Relaxed surfaces of Fe3CuAl4 (P4/mmm)

Miller indices refer to the conventional cell with roughly a = 2.8 Å, c = 26.4 Å. A slab's termination, or an adsorbate's site, needn't be the most stable one. Unless it was free, the lattice is the bulk crystal's, which may come from another functional.

A (001) slab (8 Al, 2 Cu and 6 Fe atoms, net moment 3.7 μB), relaxed in RPBE with the first 8 atoms held:
16
Lattice="2.7023 0 0 0 2.7023 0 0 0 41.2951" pbc="T T F"
Al 1.351 1.351 5.87
Fe 0 0 7.628
Al 1.351 1.351 9.41
Fe 0 0 11.231
Al 1.351 1.351 13.047
Fe 0 0 14.861
Al 1.351 1.351 16.676
Fe 0 0 18.491
Al 1.351 1.351 20.307
Fe 0 0 22.121
Al 1.351 1.351 23.894
Cu 0 0 25.744
Al 1.351 1.351 27.609
Fe 0 0 29.345
Al 1.351 1.351 31.074
Cu 0 0 32.803

A (001) slab with H added as an adsorbate (40 Al, 10 Cu, 30 Fe and 1 H atoms, net moment 13.3 μB), relaxed in RPBE with the first 40 atoms held:
81
Lattice="2.7023 5.4045 0 -5.4045 2.7023 0 0 0 41.2951" pbc="T T F"
Cu 0 0 5.978
Cu -2.702 2.702 5.978
Cu 0 2.702 5.978
Cu -2.702 5.405 5.978
Cu 0 5.405 5.978
Al -1.351 1.351 7.708
Al -4.053 4.053 7.708
Al -1.351 4.053 7.708
Al 1.351 4.053 7.708
Al -1.351 6.756 7.708
Fe 0 0 9.445
Fe -2.702 2.702 9.445
Fe 0 2.702 9.445
Fe -2.702 5.405 9.445
Fe 0 5.405 9.445
Al -1.351 1.351 11.193
Al -4.053 4.053 11.193
Al -1.351 4.053 11.193
Al 1.351 4.053 11.193
Al -1.351 6.756 11.193
Cu 0 0 13.046
Cu -2.702 2.702 13.046
Cu 0 2.702 13.046
Cu -2.702 5.405 13.046
Cu 0 5.405 13.046
Al -1.351 1.351 14.892
Al -4.053 4.053 14.892
Al -1.351 4.053 14.892
Al 1.351 4.053 14.892
Al -1.351 6.756 14.892
Fe 0 0 16.67
Fe -2.702 2.702 16.67
Fe 0 2.702 16.67
Fe -2.702 5.405 16.67
Fe 0 5.405 16.67
Al -1.351 1.351 18.489
Al -4.053 4.053 18.489
Al -1.351 4.053 18.489
Al 1.351 4.053 18.489
Al -1.351 6.756 18.489
Fe 0 0 20.304
Fe -2.702 2.702 20.304
Fe 0 2.702 20.304
Fe -2.702 5.404 20.304
Fe 0 5.405 20.303
Al -1.351 1.351 22.119
Al -4.053 4.053 22.12
Al -1.352 4.054 22.119
Al 1.351 4.053 22.119
Al -1.351 6.756 22.119
Fe 0 0 23.931
Fe -2.702 2.702 23.931
Fe 0 2.702 23.931
Fe -2.702 5.404 23.931
Fe 0 5.405 23.93
Al -1.354 1.348 25.739
Al -4.053 4.053 25.742
Al -1.348 4.056 25.739
Al 1.348 4.056 25.739
Al -1.348 6.753 25.739
Fe -2.69 2.701 27.538
Fe -0.013 2.703 27.538
Fe -2.701 5.417 27.538
Fe -2.703 8.094 27.538
Fe 0 5.404 27.586
Al -4.054 4.053 29.261
Al -1.366 1.371 29.393
Al -1.336 4.034 29.393
Al 1.371 4.068 29.394
Al -1.371 6.74 29.393
Fe 0.002 5.405 30.952
Fe 0.089 2.62 31.063
Fe -5.322 2.792 31.063
Fe -2.793 2.786 31.062
Fe -2.785 5.314 31.062
Al -1.432 1.375 32.534
Al -1.272 4.031 32.531
Al 1.374 4.133 32.534
Al -1.375 6.676 32.531
Al -4.054 4.054 32.89
H -4.056 4.05 34.499

A (001) slab with H added as an adsorbate (40 Al, 10 Cu, 30 Fe and 1 H atoms, net moment 17.6 μB), relaxed in RPBE with the first 40 atoms held:
81
Lattice="2.7023 5.4045 0 -5.4045 2.7023 0 0 0 41.2951" pbc="T T F"
Cu 0 0 5.978
Cu -2.702 2.702 5.978
Cu 0 2.702 5.978
Cu -2.702 5.405 5.978
Cu 0 5.405 5.978
Al -1.351 1.351 7.708
Al -4.053 4.053 7.708
Al -1.351 4.053 7.708
Al 1.351 4.053 7.708
Al -1.351 6.756 7.708
Fe 0 0 9.445
Fe -2.702 2.702 9.445
Fe 0 2.702 9.445
Fe -2.702 5.405 9.445
Fe 0 5.405 9.445
Al -1.351 1.351 11.193
Al -4.053 4.053 11.193
Al -1.351 4.053 11.193
Al 1.351 4.053 11.193
Al -1.351 6.756 11.193
Cu 0 0 13.046
Cu -2.702 2.702 13.046
Cu 0 2.702 13.046
Cu -2.702 5.405 13.046
Cu 0 5.405 13.046
Al -1.351 1.351 14.892
Al -4.053 4.053 14.892
Al -1.351 4.053 14.892
Al 1.351 4.053 14.892
Al -1.351 6.756 14.892
Fe 0 0 16.67
Fe -2.702 2.702 16.67
Fe 0 2.702 16.67
Fe -2.702 5.405 16.67
Fe 0 5.405 16.67
Al -1.351 1.351 18.489
Al -4.053 4.053 18.489
Al -1.351 4.053 18.489
Al 1.351 4.053 18.489
Al -1.351 6.756 18.489
Fe 0 0 20.304
Fe -2.703 2.702 20.304
Fe 0 2.702 20.304
Fe -2.702 5.405 20.304
Fe 0.001 5.404 20.304
Al -1.351 1.351 22.119
Al -4.053 4.053 22.119
Al -1.351 4.053 22.118
Al 1.351 4.054 22.119
Al -1.352 6.756 22.119
Fe 0 0 23.935
Fe -2.701 2.701 23.929
Fe 0.001 2.703 23.929
Fe -2.704 5.404 23.929
Fe -0.001 5.406 23.929
Al -1.353 1.352 25.743
Al -4.051 4.056 25.746
Al -1.351 4.053 25.736
Al 1.349 4.051 25.746
Al -1.349 6.755 25.743
Fe 0 0 27.534
Fe -2.695 2.707 27.562
Fe -0.017 2.71 27.553
Fe -2.685 5.397 27.553
Fe -0.007 5.4 27.562
Al -4.054 4.054 29.334
Al 1.352 4.052 29.334
Al -1.35 1.362 29.366
Al -1.351 4.053 29.449
Al -1.353 6.745 29.366
Fe 0.049 2.619 31.132
Fe -2.82 2.715 31.125
Fe 0.118 5.392 31.125
Fe -2.751 5.488 31.132
Fe 0 0 31.159
Al -1.351 4.053 32.644
Al -1.369 1.371 32.851
Al 1.348 4.012 32.945
Al -4.05 4.095 32.945
Al -1.333 6.736 32.851
H 1.351 2.702 34.206

A (001) slab with N added as an adsorbate (40 Al, 10 Cu, 30 Fe and 1 N atoms, net moment 18.8 μB), relaxed in RPBE with the first 40 atoms held:
81
Lattice="2.7023 5.4045 0 -5.4045 2.7023 0 0 0 41.2951" pbc="T T F"
Cu 0 0 5.978
Cu -2.702 2.702 5.978
Cu 0 2.702 5.978
Cu -2.702 5.405 5.978
Cu 0 5.405 5.978
Al -1.351 1.351 7.708
Al -4.053 4.053 7.708
Al -1.351 4.053 7.708
Al 1.351 4.053 7.708
Al -1.351 6.756 7.708
Fe 0 0 9.445
Fe -2.702 2.702 9.445
Fe 0 2.702 9.445
Fe -2.702 5.405 9.445
Fe 0 5.405 9.445
Al -1.351 1.351 11.193
Al -4.053 4.053 11.193
Al -1.351 4.053 11.193
Al 1.351 4.053 11.193
Al -1.351 6.756 11.193
Cu 0 0 13.046
Cu -2.702 2.702 13.046
Cu 0 2.702 13.046
Cu -2.702 5.405 13.046
Cu 0 5.405 13.046
Al -1.351 1.351 14.892
Al -4.053 4.053 14.892
Al -1.351 4.053 14.892
Al 1.351 4.053 14.892
Al -1.351 6.756 14.892
Fe 0 0 16.67
Fe -2.702 2.702 16.67
Fe 0 2.702 16.67
Fe -2.702 5.405 16.67
Fe 0 5.405 16.67
Al -1.351 1.351 18.489
Al -4.053 4.053 18.489
Al -1.351 4.053 18.489
Al 1.351 4.053 18.489
Al -1.351 6.756 18.489
Fe 0 0.001 20.303
Fe -2.702 2.701 20.303
Fe -0.001 2.702 20.303
Fe -2.702 5.405 20.303
Fe 0.001 5.404 20.303
Al -1.351 1.351 22.117
Al -4.053 4.053 22.116
Al -1.351 4.053 22.116
Al 1.351 4.053 22.116
Al -1.351 6.756 22.116
Fe -2.701 2.704 23.931
Fe 0.002 2.701 23.931
Fe -2.702 5.405 23.924
Fe -0.002 5.405 23.931
Fe 2.701 5.403 23.931
Al -1.351 1.351 25.739
Al 1.351 4.05 25.743
Al -4.05 4.054 25.743
Al -1.351 4.057 25.743
Al -1.355 6.756 25.743
Fe -2.7 2.705 27.555
Fe 0.003 2.7 27.555
Fe -2.702 5.405 27.558
Fe -0.003 5.406 27.555
Fe 2.7 5.402 27.555
Al -1.351 1.351 29.36
Al -4.053 4.054 29.373
Al -1.352 4.054 29.373
Al 1.352 4.053 29.373
Al -1.351 6.755 29.373
Fe -2.702 5.405 31.125
Fe 0.005 0.035 31.182
Fe -2.708 2.668 31.182
Fe -0.035 2.708 31.182
Fe 0.035 5.399 31.182
Al -4.051 4.064 32.913
Al -1.362 4.055 32.913
Al 1.362 4.051 32.913
Al -1.353 6.745 32.913
Al -1.351 1.351 33.015
N -2.702 5.405 33.505

A (001) slab (40 Al, 10 Cu and 30 Fe atoms, net moment 18.2 μB), relaxed in RPBE with the first 40 atoms held:
80
Lattice="2.7023 5.4045 0 -5.4045 2.7023 0 0 0 41.2951" pbc="T T F"
Cu 0 0 5.978
Cu -2.702 2.702 5.978
Cu 0 2.702 5.978
Cu -2.702 5.405 5.978
Cu 0 5.405 5.978
Al -1.351 1.351 7.708
Al -4.053 4.053 7.708
Al -1.351 4.053 7.708
Al 1.351 4.053 7.708
Al -1.351 6.756 7.708
Fe 0 0 9.445
Fe -2.702 2.702 9.445
Fe 0 2.702 9.445
Fe -2.702 5.405 9.445
Fe 0 5.405 9.445
Al -1.351 1.351 11.193
Al -4.053 4.053 11.193
Al -1.351 4.053 11.193
Al 1.351 4.053 11.193
Al -1.351 6.756 11.193
Cu 0 0 13.046
Cu -2.702 2.702 13.046
Cu 0 2.702 13.046
Cu -2.702 5.405 13.046
Cu 0 5.405 13.046
Al -1.351 1.351 14.892
Al -4.053 4.053 14.892
Al -1.351 4.053 14.892
Al 1.351 4.053 14.892
Al -1.351 6.756 14.892
Fe 0 0 16.67
Fe -2.702 2.702 16.67
Fe 0 2.702 16.67
Fe -2.702 5.405 16.67
Fe 0 5.405 16.67
Al -1.351 1.351 18.489
Al -4.053 4.053 18.489
Al -1.351 4.053 18.489
Al 1.351 4.053 18.489
Al -1.351 6.756 18.489
Fe 0 0 20.305
Fe -2.702 2.702 20.305
Fe 0 2.702 20.305
Fe -2.702 5.405 20.305
Fe 0 5.405 20.305
Al -1.351 1.351 22.121
Al -4.053 4.053 22.121
Al -1.351 4.053 22.121
Al 1.351 4.053 22.121
Al -1.351 6.756 22.121
Fe -2.701 2.703 23.936
Fe 0.001 2.701 23.936
Fe -2.702 5.405 23.936
Fe -0.001 5.406 23.936
Fe 2.701 5.404 23.936
Al -1.351 1.351 25.753
Al -4.053 4.052 25.751
Al -1.35 4.053 25.751
Al 1.35 4.053 25.751
Al -1.351 6.757 25.751
Fe -2.702 2.705 27.564
Fe 0.003 2.702 27.564
Fe -2.702 5.405 27.565
Fe -0.003 5.404 27.564
Fe -2.702 8.104 27.564
Al -1.351 1.351 29.375
Al -4.052 4.053 29.389
Al -1.35 4.055 29.389
Al 1.35 4.052 29.389
Al -1.352 6.756 29.389
Fe -0.004 0.014 31.163
Fe -2.698 2.688 31.163
Fe -0.014 2.698 31.163
Fe -2.702 5.405 31.168
Fe 0.014 5.408 31.163
Al -1.351 1.351 32.943
Al -4.055 4.05 32.915
Al -1.347 4.052 32.915
Al 1.347 4.055 32.915
Al -1.35 6.759 32.915

A (001) slab with N added as an adsorbate (40 Al, 10 Cu, 30 Fe and 1 N atoms, net moment 14.5 μB), relaxed in RPBE with the first 40 atoms held:
81
Lattice="2.7023 5.4045 0 -5.4045 2.7023 0 0 0 41.2951" pbc="T T F"
Cu 0 0 5.978
Cu -2.702 2.702 5.978
Cu 0 2.702 5.978
Cu -2.702 5.405 5.978
Cu 0 5.405 5.978
Al -1.351 1.351 7.708
Al -4.053 4.053 7.708
Al -1.351 4.053 7.708
Al 1.351 4.053 7.708
Al -1.351 6.756 7.708
Fe 0 0 9.445
Fe -2.702 2.702 9.445
Fe 0 2.702 9.445
Fe -2.702 5.405 9.445
Fe 0 5.405 9.445
Al -1.351 1.351 11.193
Al -4.053 4.053 11.193
Al -1.351 4.053 11.193
Al 1.351 4.053 11.193
Al -1.351 6.756 11.193
Cu 0 0 13.046
Cu -2.702 2.702 13.046
Cu 0 2.702 13.046
Cu -2.702 5.405 13.046
Cu 0 5.405 13.046
Al -1.351 1.351 14.892
Al -4.053 4.053 14.892
Al -1.351 4.053 14.892
Al 1.351 4.053 14.892
Al -1.351 6.756 14.892
Fe 0 0 16.67
Fe -2.702 2.702 16.67
Fe 0 2.702 16.67
Fe -2.702 5.405 16.67
Fe 0 5.405 16.67
Al -1.351 1.351 18.489
Al -4.053 4.053 18.489
Al -1.351 4.053 18.489
Al 1.351 4.053 18.489
Al -1.351 6.756 18.489
Fe 0 0 20.303
Fe -2.702 2.702 20.303
Fe 0 2.703 20.303
Fe -2.702 5.405 20.303
Fe 0 5.405 20.302
Al -1.352 1.351 22.118
Al -4.053 4.053 22.115
Al -1.351 4.053 22.118
Al 1.351 4.054 22.118
Al -1.351 6.755 22.118
Fe 0 0.001 23.929
Fe -2.703 2.703 23.929
Fe 0.001 2.702 23.929
Fe -2.703 5.403 23.929
Fe 0 5.405 23.929
Al -1.354 1.349 25.74
Al -4.054 4.053 25.733
Al -1.348 4.056 25.74
Al 1.348 4.056 25.74
Al -1.349 6.752 25.74
Fe -2.692 2.716 27.539
Fe -0.011 2.689 27.539
Fe -2.716 5.416 27.539
Fe -2.689 8.096 27.538
Fe 0 5.404 27.581
Al -4.054 4.053 29.294
Al -1.356 1.36 29.378
Al -1.345 4.045 29.379
Al 1.359 4.059 29.379
Al -1.361 6.751 29.378
Fe 0 5.408 30.951
Fe 0.04 2.636 31.101
Fe -5.34 2.743 31.102
Fe -2.743 2.765 31.099
Fe -2.767 5.363 31.098
Al -1.397 1.331 32.669
Al -1.307 4.072 32.659
Al 1.331 4.098 32.661
Al -1.331 6.71 32.665
Al -4.053 4.054 32.872
N -0.002 5.4 33.344

A (001) slab (40 Al, 10 Cu and 30 Fe atoms, net moment 13.8 μB), relaxed in RPBE with the first 40 atoms held:
80
Lattice="2.7023 5.4045 0 -5.4045 2.7023 0 0 0 41.2951" pbc="T T F"
Cu 0 0 5.978
Cu -2.702 2.702 5.978
Cu 0 2.702 5.978
Cu -2.702 5.405 5.978
Cu 0 5.405 5.978
Al -1.351 1.351 7.708
Al -4.053 4.053 7.708
Al -1.351 4.053 7.708
Al 1.351 4.053 7.708
Al -1.351 6.756 7.708
Fe 0 0 9.445
Fe -2.702 2.702 9.445
Fe 0 2.702 9.445
Fe -2.702 5.405 9.445
Fe 0 5.405 9.445
Al -1.351 1.351 11.193
Al -4.053 4.053 11.193
Al -1.351 4.053 11.193
Al 1.351 4.053 11.193
Al -1.351 6.756 11.193
Cu 0 0 13.046
Cu -2.702 2.702 13.046
Cu 0 2.702 13.046
Cu -2.702 5.405 13.046
Cu 0 5.405 13.046
Al -1.351 1.351 14.892
Al -4.053 4.053 14.892
Al -1.351 4.053 14.892
Al 1.351 4.053 14.892
Al -1.351 6.756 14.892
Fe 0 0 16.67
Fe -2.702 2.702 16.67
Fe 0 2.702 16.67
Fe -2.702 5.405 16.67
Fe 0 5.405 16.67
Al -1.351 1.351 18.489
Al -4.053 4.053 18.489
Al -1.351 4.053 18.489
Al 1.351 4.053 18.489
Al -1.351 6.756 18.489
Fe 0 0 20.303
Fe -2.702 2.702 20.303
Fe 0 2.702 20.303
Fe -2.702 5.405 20.303
Fe 0 5.404 20.304
Al -1.351 1.351 22.119
Al -4.053 4.053 22.118
Al -1.351 4.053 22.119
Al 1.351 4.053 22.119
Al -1.351 6.756 22.119
Fe -5.402 2.703 23.931
Fe -2.703 2.704 23.931
Fe 0 2.7 23.931
Fe -2.704 5.404 23.931
Fe 0 5.404 23.932
Al -1.352 1.35 25.739
Al -4.053 4.053 25.746
Al -1.351 4.054 25.739
Al 1.351 4.054 25.739
Al -1.351 6.755 25.739
Fe -2.695 2.697 27.542
Fe -0.008 2.708 27.542
Fe -2.697 5.413 27.542
Fe 2.697 5.395 27.542
Fe 0 5.405 27.564
Al -4.054 4.053 29.281
Al -1.366 1.35 29.379
Al -1.336 4.054 29.379
Al 1.351 4.068 29.383
Al -1.351 6.741 29.383
Fe 0.028 2.636 31.028
Fe -5.34 2.738 31.029
Fe -2.73 2.768 31.028
Fe -2.766 5.369 31.029
Fe 0 5.403 31.059
Al -1.366 1.357 32.615
Al -1.336 4.047 32.616
Al 1.357 4.066 32.608
Al -1.358 6.742 32.608
Al -4.053 4.053 32.783
